Relaxed surfaces of LiV3N4 (P63/mmc)

Miller indices refer to the conventional cell with roughly a = 2.8 Å, c = 20.3 Å. A slab's termination, or an adsorbate's site, needn't be the most stable one. Unless it was free, the lattice is the bulk crystal's, which may come from another functional.

A (10-13) slab (10 Li, 40 N and 30 V atoms, net moment 0.1 μB), relaxed in r2SCAN with the first 29 atoms held:
80
Lattice="2.7722 0 0 1.3861 21.8763 0 0 0 25.8084" pbc="T T F"
N 2.772 15.307 10.912
V 2.772 11.044 11.12
N 1.386 4.237 11.289
N 1.386 9.766 11.522
V 2.772 2.768 11.625
N 2.772 17.647 11.728
Li 2.772 8.172 11.814
N 1.386 20.573 11.9
V 2.772 13.575 12.003
N 1.386 6.577 12.105
N 1.386 12.107 12.338
V 2.772 5.299 12.507
N 2.772 1.037 12.716
V 2.772 16.106 12.885
Li 1.386 18.715 12.947
V 2.772 21.323 13.009
N 1.386 14.516 13.179
V 1.386 10.253 13.387
N 2.772 3.446 13.556
N 2.772 8.976 13.789
V 1.386 1.978 13.892
N 1.386 16.856 13.994
Li 1.386 7.381 14.081
N 2.772 19.782 14.167
V 1.386 12.784 14.27
N 2.772 5.786 14.372
N 2.772 11.316 14.605
V 1.386 4.509 14.774
N 1.386 0.246 14.983
N 2.772 0.239 7.203
Li 2.772 9.152 7.251
N 1.386 7.646 7.369
V 2.772 14.843 7.63
N 1.386 13.521 7.891
V 1.386 0.909 8.106
V 2.772 6.775 8.124
N 2.772 2.515 8.357
Li 1.386 20.48 8.425
V 2.772 17.518 8.489
N 1.386 15.994 8.624
N 2.772 10.604 8.783
V 1.386 11.813 8.882
N 2.772 5.043 9.063
N 1.386 18.53 9.089
V 1.386 3.439 9.303
N 2.772 21.482 9.491
Li 1.386 8.934 9.63
N 2.772 7.416 9.788
V 1.386 14.288 9.778
N 2.772 12.828 10.136
V 1.386 6.005 10.291
N 1.386 1.838 10.606
V 1.386 16.829 10.646
Li 2.772 19.538 10.681
V 2.772 0.271 10.751
V 1.386 15.282 15.148
Li 2.772 17.894 15.208
V 1.386 20.601 15.249
N 2.772 13.727 15.259
V 2.772 9.542 15.602
N 1.386 2.7 15.738
V 2.772 1.258 16.112
N 1.386 8.218 16.305
N 2.772 15.947 16.412
Li 2.772 6.629 16.506
V 2.772 12.194 16.57
N 1.386 10.638 16.77
N 1.386 18.91 16.8
N 1.386 4.921 16.921
V 2.772 3.745 16.974
N 1.386 21.441 17.28
V 2.772 19.92 17.406
N 1.386 13.129 17.529
Li 1.386 16.977 17.464
V 2.772 14.7 17.846
V 1.386 9.097 17.93
N 2.772 2.039 17.986
V 1.386 0.732 18.266
N 1.386 15.389 18.733
N 2.772 8.715 18.895

A (0001) slab (4 Li, 16 N and 12 V atoms), relaxed in r2SCAN:
32
Lattice="2.7722 0 0 0 4.8016 0 0 0 35.2166" pbc="T T F"
Li 0 4.786 7.635
N 0 1.576 8.717
N 1.386 3.996 8.667
V 1.386 0.81 9.774
V 0 3.183 9.76
N 0 1.606 11.181
N 1.386 3.997 11.159
V 1.386 0.8 12.448
V 0 3.202 12.443
N 0 1.6 13.722
N 1.386 4 13.718
V 1.386 0.8 15.127
V 0 3.2 15.125
N 0 1.601 16.2
N 1.386 4.002 16.198
Li 0 0 17.609
Li 1.386 2.401 17.609
N 1.386 0.8 19.018
N 0 3.201 19.02
V 0 1.601 20.091
V 1.386 4.003 20.093
N 1.386 0.8 21.496
N 0 3.202 21.5
V 0 1.601 22.771
V 1.386 4.001 22.775
N 1.386 0.795 24.037
N 0 3.205 24.059
V 0 1.591 25.444
V 1.386 4.019 25.458
N 1.386 0.824 26.501
N 0 3.207 26.551
Li 1.386 2.416 27.583

A (0001) slab (2 Li, 8 N and 6 V atoms, net moment 0.4 μB), relaxed in r2SCAN with the first 8 atoms held:
16
Lattice="2.7722 0 0 -1.3861 2.4008 0 0 0 33.8067" pbc="T T F"
N 1.386 0.8 12.31
V 0 1.601 13.715
N 1.386 0.8 14.789
Li 0 0 16.198
N 0 1.601 17.608
V 1.386 0.8 18.682
N 0 1.601 20.087
V 1.386 0.8 21.363
N 1.386 0.8 7.361
V 0 1.601 8.318
N 1.386 0.8 9.768
V 0 1.601 11.033
N 0 1.601 22.644
V 1.386 0.8 24.008
N 0 1.601 25.171
Li 0 0 26.163
